Relaxed structures: Fd-3m MgAl2O4(100) on Fd-3m Si(110)

2 cells of MgAl2O4(100) on 3 of Si(110), with [011] along [001]; the film is strained by +1.1% and −4.7% in the plane and +2.0% along its normal. The learned potential PET-MAD placed the film on the substrate, for up to three pairs of terminations. DFT then relaxed up to 6 Å on each side of the interface, with the rest of the substrate held and the rest of the film rigid, and the same atoms of each slab alone.

The interface (36 Al, 6 H, 18 Mg, 72 O and 72 Si atoms), relaxed in r2SCAN+rVV10:
204
Lattice="0 5.431 0 -11.5209 0 0 0 0 56" pbc="T T F"
H -11.513 2.223 6.624
H -7.673 2.223 6.624
H -3.832 2.223 6.624
H -9.589 4.58 6.624
H -5.749 4.58 6.624
H -1.909 4.58 6.624
Si -9.593 0.02 7.839
Si -5.753 0.02 7.839
Si -1.913 0.02 7.839
Si -11.513 1.355 7.84
Si -7.672 1.355 7.84
Si -3.832 1.355 7.84
Si -11.515 2.723 9.74
Si -7.675 2.723 9.74
Si -3.834 2.723 9.74
Si -9.594 4.077 9.739
Si -5.754 4.077 9.739
Si -1.914 4.077 9.739
Si -9.599 0.004 11.654
Si -5.758 0.004 11.654
Si -1.918 0.004 11.654
Si -11.517 1.359 11.652
Si -7.677 1.359 11.652
Si -3.836 1.359 11.652
Si -7.681 2.716 13.567
Si -3.84 2.716 13.567
Si 0 2.716 13.567
Si -9.601 4.073 13.567
Si -5.76 4.073 13.567
Si -1.92 4.073 13.567
Si -9.601 0 15.487
Si -5.76 0 15.487
Si -1.92 0 15.487
Si -7.681 1.358 15.487
Si -3.84 1.358 15.487
Si 0 1.358 15.487
Si -7.681 2.716 17.407
Si -3.84 2.716 17.407
Si 0 2.716 17.407
Si -9.601 4.073 17.407
Si -5.76 4.073 17.407
Si -1.92 4.073 17.407
Si -9.601 0 19.328
Si -5.76 0 19.328
Si -1.92 0 19.328
Si -7.681 1.358 19.328
Si -3.84 1.358 19.328
Si 0 1.358 19.328
Si -7.681 2.716 21.248
Si -3.84 2.716 21.248
Si 0 2.716 21.248
Si -9.601 4.073 21.248
Si -5.76 4.073 21.248
Si -1.92 4.073 21.248
Si -9.601 0 23.168
Si -5.76 0 23.168
Si -1.92 0 23.168
Si -7.681 1.358 23.168
Si -3.84 1.358 23.168
Si 0 1.358 23.168
Si -7.675 2.744 25.044
Si -3.834 2.699 25.1
Si -0.033 2.707 25.109
Si -9.632 4.078 25.072
Si -5.749 4.061 25.091
Si -1.922 4.086 25.127
Si -9.637 0.102 26.904
Si -7.647 1.36 26.917
Si -3.851 1.287 26.993
Si -0.049 1.451 27.106
Si -5.77 5.349 27.067
Si -1.916 5.391 27.118
Si -7.809 2.788 28.758
Si -9.557 4.284 28.832
Si -3.845 2.492 28.999
Si -5.733 3.932 29.033
Si -11.392 2.814 29.077
Si -1.982 3.994 29.087
O -8.26 1.734 29.98
Al -9.756 0.726 30.398
O -5.478 4.912 30.417
O -2.491 4.948 30.44
Al -3.999 0.528 30.495
O -11.278 0.064 30.956
Mg -0.942 1.613 31.282
Mg -7.432 1.809 31.677
O -9.146 0.78 32.169
O -4.017 0.44 32.293
O -4.034 3.424 32.414
Al -11.365 4.548 32.447
O -1.165 3.27 32.522
O -9.769 3.657 32.504
Al -2.608 4.538 32.495
Al -5.431 4.561 32.47
O -6.942 3.397 32.593
O -6.739 0.4 32.714
Al -8.31 4.681 32.701
O -1.316 0.418 32.769
Mg -3.988 1.91 33.548
Mg -9.765 2.025 33.558
O -11.39 4.591 34.398
O -2.439 4.521 34.461
O -8.148 4.638 34.521
O -5.578 4.572 34.464
Al -6.816 0.533 34.617
Al -1.179 0.495 34.594
Al -6.854 3.249 34.627
Al -1.147 3.203 34.574
O -11.348 1.866 34.699
O -8.159 1.905 34.711
O -5.557 1.89 34.737
O -2.445 1.861 34.757
Mg -9.809 4.599 35.553
Mg -4.001 4.583 35.571
O -6.877 0.638 36.524
O -1.117 0.638 36.524
O -6.871 3.116 36.525
O -1.111 3.116 36.525
Al -11.195 1.878 36.652
Al -8.314 1.877 36.65
Al -5.434 1.878 36.652
Al -2.554 1.877 36.65
O -9.758 0.638 36.778
O -3.997 0.638 36.778
O -9.751 3.117 36.777
O -3.991 3.117 36.777
Mg -6.875 4.593 37.73
Mg -1.115 4.593 37.73
O -11.051 1.876 38.568
O -8.461 1.881 38.567
O -5.291 1.876 38.568
O -2.7 1.881 38.567
Al -9.756 0.52 38.707
Al -3.996 0.52 38.707
Al -9.756 3.236 38.706
Al -3.996 3.236 38.706
O -11.052 4.592 38.845
O -8.46 4.595 38.846
O -5.291 4.592 38.845
O -2.7 4.595 38.846
Mg -6.877 1.878 39.683
Mg -1.116 1.878 39.683
O -9.752 0.401 40.636
O -3.991 0.401 40.636
O -9.758 3.354 40.635
O -3.997 3.354 40.635
Al -11.194 4.593 40.761
Al -8.315 4.594 40.763
Al -5.434 4.593 40.761
Al -2.554 4.594 40.763
O -6.871 0.401 40.889
O -1.11 0.401 40.889
O -6.877 3.354 40.889
O -1.117 3.354 40.889
Mg -9.755 1.878 41.841
Mg -3.995 1.878 41.841
O -11.341 4.597 42.678
O -8.171 4.591 42.679
O -5.58 4.597 42.678
O -2.411 4.591 42.679
Al -6.876 0.52 42.817
Al -1.115 0.52 42.817
Al -6.876 3.236 42.818
Al -1.116 3.236 42.818
O -11.341 1.88 42.957
O -8.171 1.877 42.957
O -5.58 1.88 42.957
O -2.411 1.877 42.957
Mg -9.756 4.526 43.778
Mg -3.996 4.526 43.778
O -6.884 0.629 44.744
O -1.124 0.629 44.744
O -6.879 3.125 44.762
O -1.119 3.125 44.762
O -9.688 0.617 44.917
O -3.927 0.617 44.917
Al -11.197 1.873 44.861
Al -8.296 1.898 44.871
Al -5.436 1.873 44.861
Al -2.536 1.898 44.871
O -9.742 3.079 45.028
O -3.981 3.079 45.028
Mg -7.018 4.599 45.998
Mg -1.257 4.599 45.998
Al -9.71 0.417 46.713
Al -3.949 0.417 46.713
O -11.055 1.754 46.706
O -5.295 1.754 46.706
O -8.471 1.794 46.975
O -2.711 1.794 46.975
O -11.094 4.648 47.046
O -5.333 4.648 47.046
Al -9.836 3.125 47.104
Al -4.075 3.125 47.104
O -8.613 4.491 47.142
O -2.853 4.491 47.142
Mg -6.65 1.754 48.163
Mg -0.889 1.754 48.163
Al -11.458 4.521 48.81
Al -5.698 4.521 48.81
O -10.806 2.962 48.865
O -5.045 2.962 48.865
O -6.574 0.345 49.405
O -0.813 0.345 49.405

The strained slab of Fd-3m MgAl2O4(100) alone (36 Al, 18 Mg and 72 O atoms), relaxed in r2SCAN+rVV10:
126
Lattice="0 5.431 0 -11.5209 0 0 0 0 33.6" pbc="T T F"
O -8.448 1.57 7.134
O -2.686 1.573 7.136
O -11.356 0.299 7.742
O -5.594 0.305 7.743
Al -9.808 0.991 7.836
Al -4.047 0.998 7.839
Mg -6.981 1.69 8.283
Mg -1.218 1.689 8.283
O -9.852 3.48 9.362
O -4.092 3.48 9.361
Al -11.296 4.703 9.419
Al -5.535 4.704 9.418
O -6.942 3.373 9.497
O -1.181 3.372 9.499
O -9.659 0.462 9.552
O -3.898 0.462 9.554
Al -8.39 4.551 9.737
Al -2.629 4.551 9.736
O -7.017 0.422 9.801
O -1.256 0.421 9.801
Mg -9.769 2.035 10.66
Mg -4.008 2.035 10.662
O -11.392 4.573 11.461
O -5.632 4.574 11.461
Al -6.909 0.507 11.649
Al -1.148 0.507 11.649
Al -6.873 3.215 11.648
Al -1.112 3.214 11.647
O -8.204 4.516 11.563
O -2.444 4.515 11.563
O -11.355 1.871 11.775
O -8.193 1.876 11.796
O -5.595 1.871 11.775
O -2.432 1.875 11.796
Mg -9.829 4.603 12.621
Mg -4.069 4.603 12.621
O -6.895 0.638 13.579
O -1.135 0.638 13.579
O -6.889 3.116 13.58
O -1.129 3.116 13.58
Al -11.213 1.878 13.706
Al -8.332 1.877 13.705
Al -5.452 1.878 13.706
Al -2.572 1.877 13.705
O -9.776 0.638 13.832
O -4.015 0.638 13.832
O -9.769 3.117 13.832
O -4.009 3.117 13.832
Mg -6.893 4.593 14.784
Mg -1.133 4.593 14.784
O -11.069 1.876 15.622
O -8.479 1.881 15.621
O -5.309 1.876 15.622
O -2.718 1.881 15.621
Al -9.774 0.52 15.762
Al -4.014 0.52 15.762
Al -9.774 3.236 15.76
Al -4.014 3.236 15.76
O -11.07 4.592 15.9
O -8.479 4.595 15.9
O -5.309 4.592 15.9
O -2.718 4.595 15.9
Mg -6.895 1.878 16.737
Mg -1.134 1.878 16.737
O -9.77 0.401 17.691
O -4.009 0.401 17.691
O -9.776 3.354 17.69
O -4.015 3.354 17.69
Al -11.213 4.593 17.816
Al -8.333 4.594 17.817
Al -5.452 4.593 17.816
Al -2.572 4.594 17.817
O -6.889 0.401 17.943
O -1.129 0.401 17.943
O -6.895 3.354 17.943
O -1.135 3.354 17.943
Mg -9.774 1.878 18.895
Mg -4.013 1.878 18.895
O -11.359 4.597 19.732
O -8.189 4.591 19.733
O -5.599 4.597 19.732
O -2.429 4.591 19.733
Al -6.894 0.52 19.872
Al -1.134 0.52 19.872
Al -6.894 3.236 19.873
Al -1.134 3.236 19.873
O -11.359 1.88 20.012
O -8.19 1.877 20.011
O -5.598 1.88 20.012
O -2.429 1.877 20.011
Mg -9.774 4.526 20.832
Mg -4.014 4.526 20.832
O -6.902 0.629 21.798
O -1.142 0.629 21.798
O -6.897 3.125 21.817
O -1.137 3.125 21.817
Al -11.215 1.873 21.916
Al -8.314 1.898 21.925
Al -5.454 1.873 21.916
Al -2.554 1.898 21.925
O -9.706 0.617 21.971
O -3.946 0.617 21.971
O -9.76 3.079 22.082
O -3.999 3.079 22.082
Mg -7.036 4.599 23.052
Mg -1.275 4.599 23.052
Al -9.728 0.417 23.767
Al -3.967 0.417 23.767
O -11.073 1.754 23.761
O -5.313 1.754 23.761
O -8.489 1.794 24.029
O -2.729 1.794 24.029
O -11.112 4.648 24.1
O -5.351 4.648 24.1
Al -9.854 3.125 24.158
Al -4.093 3.125 24.158
O -8.632 4.491 24.196
O -2.871 4.491 24.196
Mg -6.668 1.754 25.218
Mg -0.907 1.754 25.218
O -10.824 2.962 25.92
O -5.063 2.962 25.92
Al -11.476 4.521 25.865
Al -5.716 4.521 25.865
O -6.592 0.345 26.459
O -0.831 0.345 26.459
